Relaxed structures from a DFT study of Mg on Ge's site in Ge (Fd-3m)

They can include metastable forms and reference structures, such as a clean host or a free molecule. Learned potentials proposed many of the starting structures, and made any amorphous part.

A periodic cell (Ge255Mg, charge -2), relaxed in HSE06:
256
Lattice="-11.372 11.372 11.372 11.372 -11.372 11.372 11.372 11.372 -11.372" pbc="T T T"
Ge 9.92 12.763 -9.92
Ge 8.524 8.531 -8.524
Ge 11.328 11.357 -8.514
Ge 8.514 14.172 -8.514
Ge 7.106 7.106 -7.107
Ge 12.793 7.112 -7.108
Ge 9.959 9.925 -7.082
Ge 7.082 12.802 -7.082
Ge 8.526 5.683 -5.682
Ge 14.212 5.688 -5.689
Ge 5.682 8.525 -5.682
Ge 11.367 8.509 -5.666
Ge 8.524 11.368 -5.688
Ge 5.665 14.21 -5.666
Ge 7.102 4.265 -4.263
Ge 12.795 4.263 -4.263
Ge 4.26 7.103 -4.26
Ge 7.106 9.95 -4.263
Ge 9.951 7.093 -4.25
Ge 4.25 12.794 -4.25
Ge 8.523 2.841 -2.842
Ge 14.22 2.844 -2.842
Ge 5.673 5.676 -2.833
Ge 11.371 5.676 -2.833
Ge 2.833 8.517 -2.833
Ge 8.526 8.525 -2.84
Ge 5.681 11.369 -2.84
Ge 2.833 14.215 -2.833
Ge 7.098 1.422 -1.42
Ge 12.796 1.426 -1.417
Ge 18.504 1.425 -1.418
Ge 4.239 4.261 -1.418
Ge 9.946 4.26 -1.417
Ge 15.645 4.263 -1.42
Ge 1.417 7.082 -1.418
Ge 7.102 7.106 -1.422
Ge 12.795 7.106 -1.42
Ge 4.263 9.946 -1.422
Ge 9.951 9.951 -1.423
Ge 1.416 12.79 -1.417
Ge 7.108 12.794 -1.423
Ge 4.263 15.638 -1.42
Ge 1.42 18.488 -1.42
Ge 8.523 0.001 -0.001
Ge 14.22 0.001 0.002
Ge 19.886 -0.015 0.044
Mg 0 2.842 0
Ge 5.671 2.843 0
Ge 11.371 2.843 0
Ge 17.072 2.843 0
Ge 2.857 5.7 0.044
Ge 8.523 5.685 0.002
Ge 14.22 5.685 -0.001
Ge -0.001 8.514 0
Ge 5.706 8.549 0.005
Ge 11.371 8.529 0
Ge 2.841 11.366 0.002
Ge 8.538 11.381 0
Ge -0.001 14.215 0
Ge 5.685 14.215 0
Ge 2.841 17.063 -0.001
Ge -0.001 19.915 0
Ge 1.417 -1.396 1.418
Ge 7.102 -1.421 1.422
Ge 12.795 -1.421 1.421
Ge 4.239 1.425 1.418
Ge 9.946 1.426 1.417
Ge 15.645 1.422 1.421
Ge 7.098 4.264 1.421
Ge 12.796 4.26 1.417
Ge -1.419 7.082 1.418
Ge 4.289 7.132 1.413
Ge 9.948 7.106 1.421
Ge 1.42 9.941 1.421
Ge 7.121 9.964 1.421
Ge -1.418 12.79 1.417
Ge 4.263 12.791 1.421
Ge 1.416 15.64 1.417
Ge -1.421 18.488 1.421
Ge 1.451 4.294 1.452
Ge 2.833 -2.831 2.834
Ge 8.526 -2.839 2.841
Ge 14.212 -2.847 2.846
Ge 5.673 0.009 2.834
Ge 11.371 0.009 2.834
Ge 17.06 -0.004 2.848
Ge 8.523 2.844 2.842
Ge 14.22 2.841 2.842
Ge 5.683 5.69 2.847
Ge 11.371 5.676 2.834
Ge -2.834 8.517 2.834
Ge 2.847 8.526 2.847
Ge 8.531 8.533 2.846
Ge 14.217 8.525 2.841
Ge 0.001 11.366 2.842
Ge 5.689 11.374 2.846
Ge -2.834 14.215 2.834
Ge 2.833 14.215 2.834
Ge -0.002 17.063 2.842
Ge 5.682 17.06 2.841
Ge 2.857 2.886 2.858
Ge 0.042 5.7 2.858
Ge 1.417 1.425 4.24
Ge -1.419 4.261 4.24
Ge 7.106 -4.264 4.264
Ge 12.793 -4.266 4.269
Ge 4.26 -1.418 4.261
Ge 9.951 -1.408 4.251
Ge 15.634 -1.422 4.265
Ge 7.102 1.421 4.264
Ge 12.795 1.422 4.264
Ge 4.289 4.255 4.29
Ge 9.948 4.263 4.264
Ge 15.64 4.265 4.264
Ge -4.261 7.103 4.261
Ge 1.412 7.132 4.29
Ge 7.108 7.108 4.265
Ge 12.792 7.093 4.251
Ge -1.423 9.946 4.264
Ge 4.264 9.952 4.265
Ge 9.949 9.951 4.269
Ge -4.251 12.794 4.251
Ge 1.42 12.791 4.264
Ge 7.108 12.793 4.269
Ge -1.421 15.638 4.264
Ge 4.25 15.635 4.251
Ge 8.524 -5.682 5.689
Ge 14.205 -5.696 5.698
Ge 5.682 -2.84 5.683
Ge 11.367 -2.823 5.666
Ge 2.833 0.009 5.675
Ge 8.526 0.002 5.682
Ge 14.212 -0.003 5.69
Ge -0.001 2.843 5.672
Ge 5.705 2.847 5.706
Ge 11.371 2.843 5.686
Ge -2.834 5.676 5.675
Ge 2.846 5.69 5.684
Ge 8.531 5.688 5.69
Ge 14.217 5.683 5.683
Ge -5.683 8.525 5.683
Ge 0.004 8.549 5.706
Ge 5.689 8.532 5.69
Ge 11.376 8.509 5.666
Ge -2.841 11.369 5.683
Ge 2.845 11.374 5.69
Ge 8.538 11.381 5.698
Ge -5.666 14.21 5.666
Ge -0.001 14.215 5.686
Ge 5.665 14.219 5.666
Ge 12.789 -7.111 7.133
Ge 4.262 -4.264 7.108
Ge 9.959 -4.24 7.083
Ge 1.421 -1.421 7.104
Ge 7.106 -1.42 7.107
Ge 12.793 -1.426 7.109
Ge -1.421 1.422 7.099
Ge 4.263 1.421 7.103
Ge 9.951 1.419 7.109
Ge -4.264 4.265 7.104
Ge 1.42 4.263 7.099
Ge 7.121 4.264 7.122
Ge 12.792 4.266 7.109
Ge -7.108 7.106 7.108
Ge -1.423 7.106 7.104
Ge 4.264 7.108 7.109
Ge 9.949 7.112 7.109
Ge -4.264 9.95 7.107
Ge 12.784 9.925 7.083
Ge 1.42 9.964 7.122
Ge 7.111 9.954 7.112
Ge -7.083 12.802 7.083
Ge -1.424 12.794 7.109
Ge 4.268 12.793 7.109
Ge 7.082 15.627 7.083
Ge 8.514 -8.486 8.515
Ge 5.688 -5.682 8.525
Ge 11.328 -5.672 8.515
Ge 2.84 -2.84 8.527
Ge 8.524 -2.846 8.525
Ge -0.002 0.001 8.524
Ge 5.681 0.002 8.527
Ge 11.37 -0.006 8.53
Ge -2.843 2.841 8.524
Ge 2.841 2.844 8.524
Ge 8.538 2.843 8.539
Ge -5.683 5.683 8.527
Ge 0.001 5.685 8.524
Ge 5.689 5.688 8.532
Ge 11.373 5.691 8.53
Ge -8.526 8.532 8.525
Ge -2.841 8.525 8.527
Ge 2.845 8.532 8.532
Ge 8.538 8.541 8.539
Ge -5.689 11.368 8.525
Ge -0.001 11.381 8.539
Ge 5.697 11.381 8.539
Ge -8.515 14.172 8.515
Ge 9.92 -7.078 9.921
Ge 1.416 1.426 9.947
Ge -1.418 4.26 9.947
Ge 4.263 4.263 9.949
Ge 1.42 7.106 9.949
Ge -9.921 12.763 9.921
Ge 7.082 -4.24 9.96
Ge 4.25 -1.408 9.952
Ge 9.951 -1.431 9.952
Ge 7.108 1.419 9.952
Ge 9.954 4.268 9.955
Ge -4.251 7.093 9.952
Ge 7.108 7.112 9.95
Ge -7.083 9.925 9.96
Ge -1.424 9.951 9.952
Ge 4.268 9.951 9.95
Ge 9.953 9.975 9.954
Ge 8.514 -5.672 11.329
Ge -8.515 11.357 11.329
Ge 5.665 -2.823 11.368
Ge 2.833 0.009 11.372
Ge 8.529 -0.006 11.371
Ge -0.001 2.843 11.372
Ge 5.685 2.843 11.372
Ge -2.834 5.676 11.372
Ge 2.833 5.676 11.372
Ge 8.529 5.691 11.374
Ge -5.667 8.509 11.368
Ge -0.001 8.529 11.372
Ge 5.665 8.509 11.377
Ge 7.132 -7.111 12.79
Ge 4.268 -4.266 12.794
Ge 1.42 -1.421 12.796
Ge 7.108 -1.426 12.794
Ge -1.418 1.426 12.797
Ge 4.263 1.422 12.796
Ge -4.264 4.263 12.796
Ge 1.416 4.26 12.797
Ge 7.108 4.266 12.793
Ge -7.109 7.112 12.794
Ge -1.421 7.106 12.796
Ge 4.25 7.093 12.793
Ge 7.082 9.925 12.785
Ge 5.697 -5.696 14.206
Ge 0.001 0.001 14.221
Ge 5.689 -0.003 14.213
Ge -2.843 2.844 14.221
Ge 2.841 2.841 14.221
Ge -0.002 5.685 14.221
Ge 5.681 5.683 14.218
Ge 4.264 -1.422 15.636
Ge 1.42 1.422 15.646
Ge -1.421 4.263 15.646
Ge 4.263 4.265 15.641
Ge 2.846 -0.004 17.061
Ge -0.001 2.843 17.073
Ge -1.419 1.425 18.505
Ge 0.042 -0.015 19.887

A periodic cell (Ge255Mg, charge -1, net moment 1 μB), relaxed in r2SCAN:
256
Lattice="-11.352 11.352 11.352 11.352 -11.352 11.352 11.352 11.352 -11.352" pbc="T T T"
Ge 9.916 12.756 -9.876
Ge 8.509 8.514 -8.509
Ge 11.307 11.325 -8.493
Ge 7.093 7.092 -7.094
Ge 12.77 7.098 -7.095
Ge 9.936 9.901 -7.063
Ge 7.062 12.775 -7.063
Ge 8.513 5.674 -5.673
Ge 14.186 5.677 -5.679
Ge 5.672 8.511 -5.674
Ge 11.348 8.491 -5.653
Ge 8.507 11.346 -5.676
Ge 5.652 14.187 -5.653
Ge 12.771 4.256 -4.256
Ge 15.605 7.096 -4.258
Ge 7.092 9.931 -4.253
Ge 12.769 9.93 -4.257
Ge 9.929 12.769 -4.261
Ge 7.091 15.608 -4.257
Ge 4.257 18.444 -4.258
Ge 9.933 7.079 -4.241
Ge 4.24 12.772 -4.241
Ge 8.509 2.837 -2.837
Ge 14.192 2.839 -2.837
Ge 5.67 5.671 -2.836
Ge 11.351 5.666 -2.828
Ge 8.513 8.511 -2.836
Ge 5.672 11.352 -2.836
Ge 2.827 14.191 -2.828
Ge 12.774 1.421 -1.416
Ge 18.474 1.429 -1.409
Ge 4.246 4.245 -1.43
Ge 9.931 4.252 -1.415
Ge 15.615 4.257 -1.418
Ge 7.093 7.093 -1.42
Ge 12.771 7.093 -1.417
Ge 4.254 9.933 -1.42
Ge 9.933 9.933 -1.419
Ge 1.413 12.77 -1.415
Ge 7.094 12.772 -1.419
Ge 4.254 15.61 -1.417
Ge 1.418 18.454 -1.418
Ge 8.509 0.001 -0.001
Ge 14.192 0.001 0.002
Ge 19.865 0 0.043
Ge 5.666 2.836 -0.002
Ge 11.351 2.837 0
Ge 17.036 2.839 0.002
Mg 0.012 2.851 0.014
Ge 2.851 5.69 0.001
Ge 8.511 5.676 0.001
Ge 14.193 5.675 -0.001
Ge 5.689 8.528 -0.003
Ge 11.352 8.514 0
Ge 2.836 11.35 0.001
Ge 8.519 11.358 -0.001
Ge -0.002 14.19 0
Ge 5.675 14.191 0
Ge 2.836 17.032 -0.001
Ge 0 19.876 0.002
Ge 1.416 -1.399 1.417
Ge 12.771 -1.418 1.419
Ge 4.246 1.408 1.408
Ge 9.931 1.423 1.414
Ge 15.615 1.42 1.419
Ge 7.091 4.254 1.416
Ge 12.774 4.253 1.416
Ge 4.276 7.115 1.416
Ge 9.933 7.095 1.419
Ge 1.415 9.931 1.416
Ge 7.104 9.943 1.421
Ge -1.416 12.77 1.414
Ge 4.255 12.772 1.419
Ge 1.414 15.613 1.416
Ge -1.42 18.454 1.419
Ge 1.502 4.341 1.505
Ge 2.829 -2.83 2.831
Ge 8.513 -2.836 2.836
Ge 14.186 -2.841 2.84
Ge 5.67 0.002 2.833
Ge 11.351 0.01 2.829
Ge 17.027 -0.004 2.843
Ge 8.511 2.839 2.838
Ge 14.193 2.837 2.838
Ge 5.673 5.674 2.836
Ge 11.352 5.669 2.832
Ge 2.834 8.512 2.836
Ge 8.515 8.517 2.84
Ge 14.19 8.511 2.836
Ge 0 11.35 2.838
Ge 5.677 11.354 2.84
Ge -2.829 14.191 2.829
Ge 2.83 14.191 2.832
Ge -0.003 17.032 2.838
Ge 5.672 17.029 2.836
Ge 2.852 2.838 2.854
Ge 19.837 2.795 2.859
Ge -0.001 5.691 2.854
Ge 9.933 -1.404 4.241
Ge 1.406 1.408 4.248
Ge -1.432 4.246 4.248
Ge 12.771 7.085 4.248
Ge -4.243 12.772 4.241
Ge 4.246 15.61 4.248
Ge 7.092 -4.256 4.254
Ge 12.77 -4.257 4.26
Ge 4.253 -1.418 4.255
Ge 15.605 -1.42 4.258
Ge 7.094 1.417 4.256
Ge 12.771 1.42 4.256
Ge 4.277 4.254 4.279
Ge 9.933 4.257 4.257
Ge 15.61 4.257 4.257
Ge 1.415 7.116 4.279
Ge 7.096 7.097 4.259
Ge -1.422 9.933 4.256
Ge 4.257 9.935 4.259
Ge 9.933 9.936 4.264
Ge 1.417 12.772 4.257
Ge 7.097 12.772 4.264
Ge -1.419 15.61 4.256
Ge 8.509 -5.672 5.676
Ge 14.181 -5.684 5.684
Ge 5.672 -2.836 5.674
Ge 11.348 -2.816 5.653
Ge 2.832 0.002 5.672
Ge 8.513 0.001 5.674
Ge 14.187 0 5.679
Ge -0.004 2.836 5.668
Ge 5.69 2.834 5.692
Ge 11.352 2.838 5.677
Ge -2.838 5.671 5.672
Ge 2.835 5.674 5.675
Ge 8.515 5.677 5.679
Ge 14.19 5.673 5.673
Ge -5.676 8.511 5.674
Ge -0.005 8.529 5.691
Ge 5.677 8.516 5.679
Ge 11.355 8.501 5.663
Ge -2.838 11.352 5.674
Ge 2.838 11.355 5.679
Ge 8.523 11.362 5.69
Ge -5.655 14.187 5.653
Ge -0.001 14.191 5.677
Ge 5.661 14.194 5.663
Ge 12.768 -7.097 7.116
Ge 15.605 -4.26 7.096
Ge 9.936 -4.226 7.064
Ge 7.092 -1.416 7.094
Ge 12.769 -1.42 7.093
Ge 4.254 1.417 7.096
Ge 9.933 1.418 7.096
Ge 1.415 4.254 7.093
Ge 7.104 4.259 7.106
Ge 12.769 4.259 7.096
Ge -1.422 7.094 7.096
Ge 4.258 7.097 7.098
Ge 9.933 7.102 7.099
Ge -4.255 9.931 7.094
Ge 1.42 9.943 7.106
Ge 7.1 9.94 7.102
Ge 12.766 9.919 7.081
Ge -7.065 12.775 7.064
Ge -1.421 12.772 7.096
Ge 4.263 12.772 7.098
Ge -4.259 15.608 7.093
Ge 7.079 15.605 7.081
Ge 8.511 -8.471 8.513
Ge 5.675 -5.672 8.51
Ge 11.306 -5.656 8.487
Ge 2.835 -2.836 8.514
Ge 8.507 -2.839 8.509
Ge 14.184 -2.843 8.516
Ge -0.002 0 8.511
Ge 5.672 0.001 8.515
Ge 11.35 -0.003 8.515
Ge -2.839 2.837 8.511
Ge 2.837 2.839 8.513
Ge 8.519 2.836 8.521
Ge -5.675 5.674 8.514
Ge 0 5.676 8.513
Ge 5.678 5.677 8.517
Ge 11.352 5.679 8.515
Ge -8.511 8.514 8.51
Ge -2.838 8.511 8.515
Ge 2.838 8.517 8.517
Ge 8.523 8.527 8.525
Ge -5.678 11.346 8.509
Ge -0.003 11.358 8.521
Ge 5.688 11.362 8.525
Ge 9.916 -7.041 9.918
Ge 12.758 -4.267 9.922
Ge 7.062 -4.226 9.938
Ge 4.24 -1.404 9.934
Ge 9.929 -1.424 9.931
Ge 1.413 1.423 9.932
Ge 7.094 1.418 9.935
Ge -1.416 4.252 9.932
Ge 4.255 4.257 9.934
Ge 9.934 4.261 9.936
Ge -4.243 7.079 9.934
Ge 1.417 7.095 9.934
Ge 7.097 7.102 9.935
Ge -7.065 9.901 9.938
Ge -1.421 9.933 9.935
Ge 4.263 9.936 9.935
Ge 9.942 9.962 9.943
Ge -9.88 12.756 9.918
Ge -4.263 12.769 9.931
Ge 8.486 -5.656 11.308
Ge 5.652 -2.816 11.349
Ge -5.655 8.491 11.349
Ge -8.495 11.325 11.308
Ge 11.348 -2.846 11.35
Ge 2.827 0.01 11.353
Ge 8.513 -0.003 11.351
Ge -0.002 2.837 11.353
Ge 5.675 2.838 11.353
Ge -2.829 5.666 11.353
Ge 2.83 5.67 11.353
Ge 8.513 5.679 11.354
Ge -0.001 8.514 11.353
Ge 5.662 8.501 11.357
Ge 7.114 -7.097 12.769
Ge 4.259 -4.258 12.772
Ge 9.92 -4.267 12.76
Ge 1.417 -1.418 12.773
Ge 7.091 -1.42 12.77
Ge -1.418 1.421 12.776
Ge 4.254 1.42 12.773
Ge -4.257 4.256 12.773
Ge 1.414 4.253 12.775
Ge 7.095 4.259 12.771
Ge -7.097 7.098 12.772
Ge -1.419 7.094 12.773
Ge 4.247 7.086 12.772
Ge -4.259 9.93 12.77
Ge 7.08 9.919 12.768
Ge 5.683 -5.684 14.183
Ge 8.515 -2.842 14.185
Ge 0 0 14.194
Ge 5.677 0 14.188
Ge -2.839 2.839 14.194
Ge 2.836 2.837 14.194
Ge -0.003 5.675 14.194
Ge 5.672 5.674 14.192
Ge 7.094 -4.26 15.607
Ge 4.257 -1.42 15.606
Ge 1.418 1.419 15.616
Ge -1.42 4.257 15.616
Ge 4.255 4.257 15.612
Ge 2.841 -0.004 17.028
Ge 0 2.839 17.038
Ge -1.411 1.429 18.476
Ge 2.857 2.794 19.839
Ge 0.042 -0.001 19.865

A periodic cell (Ge255Mg, charge -2), relaxed in r2SCAN:
256
Lattice="-11.352 11.352 11.352 11.352 -11.352 11.352 11.352 11.352 -11.352" pbc="T T T"
Ge 9.902 12.741 -9.903
Ge 8.509 8.517 -8.509
Ge 11.307 11.338 -8.5
Ge 8.499 14.146 -8.5
Ge 7.093 7.094 -7.094
Ge 12.77 7.099 -7.095
Ge 9.941 9.909 -7.07
Ge 7.069 12.78 -7.07
Ge 8.51 5.673 -5.672
Ge 14.186 5.678 -5.679
Ge 5.671 8.51 -5.672
Ge 11.346 8.494 -5.655
Ge 8.509 11.348 -5.678
Ge 5.655 14.185 -5.655
Ge 7.089 4.257 -4.256
Ge 12.771 4.256 -4.255
Ge 4.252 7.091 -4.253
Ge 15.606 7.095 -4.257
Ge 7.093 9.932 -4.255
Ge 4.256 18.445 -4.257
Ge 9.932 7.081 -4.242
Ge 4.241 12.772 -4.242
Ge 8.507 2.836 -2.836
Ge 14.194 2.84 -2.836
Ge 5.663 5.666 -2.828
Ge 11.35 5.666 -2.828
Ge 2.827 8.502 -2.828
Ge 8.51 8.51 -2.835
Ge 5.671 11.35 -2.835
Ge 2.827 14.19 -2.828
Ge 7.085 1.419 -1.418
Ge 12.773 1.424 -1.414
Ge 18.471 1.423 -1.415
Ge 4.231 4.253 -1.415
Ge 9.928 4.252 -1.414
Ge 15.617 4.256 -1.418
Ge 1.414 7.07 -1.415
Ge 7.089 7.094 -1.419
Ge 12.771 7.094 -1.417
Ge 4.255 9.929 -1.419
Ge 9.933 9.934 -1.42
Ge 1.413 12.768 -1.414
Ge 7.095 12.772 -1.42
Ge 4.255 15.611 -1.417
Ge 1.417 18.456 -1.418
Ge 8.507 0.001 -0.001
Ge 14.194 0.001 0.002
Ge 19.851 -0.014 0.044
Mg -0.002 2.838 0.001
Ge 5.66 2.838 0
Ge 11.351 2.838 0.001
Ge 17.041 2.838 0.001
Ge 2.85 5.69 0.044
Ge 8.507 5.675 0.002
Ge 14.194 5.675 -0.001
Ge -0.001 8.5 0.001
Ge 5.694 8.534 0.005
Ge 11.351 8.514 0.001
Ge 2.836 11.347 0.002
Ge 8.522 11.362 0.001
Ge -0.001 14.19 0
Ge 5.675 14.19 0.001
Ge 2.836 17.033 -0.001
Ge -0.001 19.88 0.001
Ge 1.414 -1.394 1.416
Ge 7.089 -1.418 1.42
Ge 12.772 -1.418 1.419
Ge 4.231 1.423 1.416
Ge 9.928 1.424 1.415
Ge 15.617 1.42 1.419
Ge 1.447 4.286 1.449
Ge 7.085 4.256 1.419
Ge 12.773 4.252 1.415
Ge -1.417 7.07 1.416
Ge 4.28 7.119 1.41
Ge 9.93 7.094 1.419
Ge 1.417 9.924 1.419
Ge 7.108 9.947 1.419
Ge -1.416 12.768 1.415
Ge 4.255 12.769 1.419
Ge 1.413 15.612 1.415
Ge -1.42 18.456 1.419
Ge 2.827 -2.826 2.829
Ge 8.511 -2.834 2.836
Ge 14.186 -2.842 2.841
Ge 5.663 0.01 2.829
Ge 11.35 0.01 2.829
Ge 17.03 -0.004 2.843
Ge 8.507 2.84 2.837
Ge 14.194 2.836 2.838
Ge 5.672 5.68 2.842
Ge 11.351 5.666 2.829
Ge -2.83 8.502 2.829
Ge 2.841 8.511 2.843
Ge 8.515 8.518 2.841
Ge 14.191 8.51 2.836
Ge 0 11.347 2.837
Ge 5.678 11.355 2.841
Ge -2.83 14.19 2.829
Ge 2.827 14.19 2.829
Ge -0.003 17.033 2.838
Ge 5.671 17.03 2.836
Ge 2.85 2.881 2.852
Ge 0.042 5.69 2.852
Ge 9.933 -1.405 4.243
Ge 1.414 1.423 4.232
Ge -1.417 4.253 4.232
Ge 12.769 7.081 4.243
Ge -4.244 12.772 4.243
Ge 4.241 15.608 4.243
Ge 7.093 -4.257 4.256
Ge 12.77 -4.258 4.262
Ge 4.252 -1.415 4.254
Ge 15.606 -1.419 4.258
Ge 7.089 1.419 4.257
Ge 12.771 1.42 4.257
Ge 4.28 4.248 4.282
Ge 9.93 4.256 4.257
Ge 15.612 4.257 4.257
Ge -4.255 7.091 4.254
Ge 1.409 7.119 4.282
Ge 7.095 7.095 4.258
Ge -1.421 9.929 4.257
Ge 4.256 9.934 4.258
Ge 9.931 9.934 4.262
Ge 1.417 12.769 4.257
Ge 7.094 12.771 4.262
Ge -1.419 15.611 4.256
Ge 8.509 -5.672 5.68
Ge 14.179 -5.686 5.689
Ge 5.671 -2.834 5.673
Ge 11.346 -2.818 5.657
Ge 2.827 0.01 5.665
Ge 8.511 0.003 5.673
Ge 14.186 -0.002 5.68
Ge -0.001 2.838 5.662
Ge 5.695 2.842 5.696
Ge 11.351 2.838 5.677
Ge -2.83 5.666 5.665
Ge 2.841 5.68 5.673
Ge 8.515 5.678 5.68
Ge 14.191 5.673 5.673
Ge -5.674 8.51 5.673
Ge 0.003 8.534 5.697
Ge 5.678 8.518 5.68
Ge 11.355 8.494 5.657
Ge -2.837 11.35 5.673
Ge 2.839 11.355 5.68
Ge 8.522 11.362 5.689
Ge -5.658 14.186 5.657
Ge -0.001 14.19 5.677
Ge 5.655 14.194 5.657
Ge 12.766 -7.099 7.121
Ge 9.941 -4.233 7.071
Ge 1.418 -1.418 7.091
Ge 7.093 -1.418 7.095
Ge 12.77 -1.423 7.096
Ge -1.42 1.42 7.087
Ge 4.255 1.419 7.091
Ge 9.933 1.417 7.096
Ge -4.257 4.257 7.091
Ge 1.417 4.256 7.087
Ge 7.108 4.256 7.11
Ge 12.769 4.259 7.097
Ge -1.421 7.094 7.091
Ge 4.256 7.095 7.097
Ge 9.931 7.099 7.096
Ge -4.257 9.933 7.095
Ge 1.417 9.947 7.11
Ge 7.097 9.937 7.099
Ge 12.76 9.908 7.071
Ge -7.072 12.78 7.071
Ge -1.422 12.772 7.096
Ge 4.26 12.77 7.096
Ge 7.069 15.6 7.071
Ge 8.499 -8.471 8.501
Ge 5.678 -5.672 8.511
Ge 11.307 -5.662 8.501
Ge 2.834 -2.834 8.512
Ge 8.509 -2.841 8.51
Ge -0.003 0.001 8.509
Ge 5.671 0.003 8.512
Ge 11.349 -0.005 8.516
Ge -2.838 2.836 8.509
Ge 2.836 2.84 8.509
Ge 8.522 2.838 8.524
Ge -5.673 5.673 8.512
Ge 0 5.675 8.509
Ge 5.679 5.678 8.517
Ge 11.352 5.681 8.515
Ge -8.511 8.517 8.51
Ge -2.837 8.51 8.512
Ge 2.839 8.518 8.517
Ge 8.522 8.526 8.524
Ge -5.68 11.348 8.51
Ge -0.001 11.362 8.524
Ge 5.687 11.362 8.524
Ge -8.502 14.147 8.501
Ge 9.902 -7.066 9.904
Ge 7.069 -4.233 9.943
Ge 4.241 -1.405 9.934
Ge 9.932 -1.428 9.934
Ge 1.413 1.424 9.93
Ge 7.095 1.417 9.934
Ge -1.416 4.252 9.93
Ge 4.255 4.256 9.932
Ge 9.936 4.26 9.938
Ge -4.244 7.081 9.935
Ge 1.417 7.094 9.932
Ge 7.095 7.099 9.933
Ge -7.072 9.908 9.943
Ge -1.422 9.934 9.934
Ge 4.26 9.934 9.933
Ge 9.935 9.958 9.937
Ge -9.905 12.742 9.904
Ge 8.499 -5.662 11.309
Ge 5.655 -2.818 11.348
Ge -5.657 8.494 11.348
Ge -8.502 11.338 11.309
Ge 2.827 0.01 11.352
Ge 8.514 -0.005 11.351
Ge -0.001 2.838 11.353
Ge 5.675 2.838 11.352
Ge -2.83 5.666 11.352
Ge 2.827 5.666 11.353
Ge 8.514 5.681 11.354
Ge -0.001 8.514 11.353
Ge 5.655 8.494 11.357
Ge 7.119 -7.099 12.768
Ge 4.26 -4.258 12.772
Ge 1.417 -1.418 12.773
Ge 7.094 -1.423 12.772
Ge -1.416 1.424 12.775
Ge 4.255 1.42 12.773
Ge -4.257 4.256 12.773
Ge 1.413 4.252 12.775
Ge 7.095 4.259 12.77
Ge -7.097 7.099 12.772
Ge -1.419 7.094 12.773
Ge 4.241 7.081 12.771
Ge 7.069 9.909 12.762
Ge 5.687 -5.686 14.181
Ge 0 0.001 14.196
Ge 5.678 -0.002 14.188
Ge -2.838 2.84 14.196
Ge 2.836 2.836 14.196
Ge -0.003 5.675 14.196
Ge 5.671 5.673 14.193
Ge 4.256 -1.419 15.608
Ge 1.417 1.42 15.619
Ge -1.42 4.256 15.619
Ge 4.255 4.258 15.614
Ge 2.841 -0.004 17.031
Ge -0.001 2.838 17.043
Ge -1.417 1.423 18.473
Ge 0.042 -0.014 19.853
